Relaxed surfaces of Ba2Sb (I4/mmm)

Miller indices refer to the conventional cell with roughly a = 5.2 Å, c = 18.5 Å. A slab's termination, or an adsorbate's site, needn't be the most stable one. Unless it was free, the lattice is the bulk crystal's, which may come from another functional.

A (219) slab (56 Ba and 28 Sb atoms), relaxed in r2SCAN+rVV10:
84
Lattice="14.5291 0 0 5.5721 22.5537 0 0 0 26.717" pbc="T T F"
Ba 18.274 21.053 7.727
Ba 4.23 17.035 8.411
Ba 15.878 5.916 8.49
Sb 7.095 14.695 8.545
Sb 4.254 3.472 8.595
Ba 5.054 -0.002 8.711
Ba 7.95 11.223 8.736
Ba 1.157 2.098 9.082
Ba 12.894 10.833 9.104
Sb 15.92 18.99 9.183
Ba 4.005 13.36 9.259
Sb 12.983 7.505 9.361
Ba 15.223 22.403 9.377
Ba 7.508 4.209 9.781
Ba 10.384 15.447 9.814
Sb 7.09 7.915 10.045
Ba 3.886 9.527 10.108
Sb 9.999 19.179 10.1
Ba 6.956 20.828 10.266
Ba 12.415 4.21 10.46
Ba 15.294 15.544 10.495
Sb 12.86 0.389 10.628
Sb 15.721 11.806 10.69
Ba 7.034 17.34 10.874
Ba 4.221 6.022 10.963
Sb 10.17 11.873 11.317
Sb 7.144 0.638 11.484
Ba 10.41 8.067 11.482
Ba 13.262 19.318 11.496
Ba 6.922 13.837 11.849
Ba 3.99 2.527 11.904
Sb 15.588 4.458 11.959
Sb 3.926 15.773 12.005
Ba 17.918 19.472 12.017
Ba 15.09 8.138 12.061
Ba 6.864 10.203 12.657
Ba 9.69 21.472 12.759
Sb 10.056 4.688 13.047
Sb 12.85 16.002 12.983
Ba 13.427 12.285 13.245
Ba 10.607 1.016 13.276
Ba 6.965 6.655 13.358
Ba 3.323 12.294 13.441
Ba 9.751 17.932 13.358
Ba 0.503 1.024 13.472
Sb 3.874 8.622 13.67
Sb 6.652 19.862 13.734
Ba 9.812 14.392 13.958
Ba 7.067 3.107 14.06
Ba 13.369 5.171 14.656
Ba 16.114 16.391 14.7
Sb 15.576 20.09 14.712
Sb 12.871 8.852 14.758
Ba 9.94 10.783 14.813
Ba 12.581 22.026 14.868
Ba 3.52 5.243 15.235
Sb 6.786 12.671 15.233
Ba 6.24 16.546 15.221
Sb 3.761 1.437 15.4
Ba 9.709 7.288 15.754
Ba 12.468 18.524 15.843
Sb 12.739 1.504 16.027
Sb 15.6 12.92 16.089
Ba 18.737 20.32 16.222
Ba 16.044 9.099 16.257
Ba 12.546 15.035 16.451
Ba 10.044 3.783 16.609
Sb 9.503 16.684 16.617
Sb 6.84 5.395 16.672
Ba 6.422 9.101 16.935
Ba 9.119 20.417 16.903
Ba 4.279 13.46 17.34
Sb 15.476 5.805 17.356
Sb 18.111 16.873 17.534
Ba 15.497 22.503 17.458
Ba 1.036 2.477 17.613
Ba 12.773 11.212 17.635
Ba 5.981 2.087 17.981
Ba 8.877 13.312 18.006
Sb 9.676 9.838 18.122
Ba 12.581 7.393 18.227
Sb 12.408 21.168 18.172
Ba 15.273 18.828 18.306
Ba 15.757 14.81 18.99
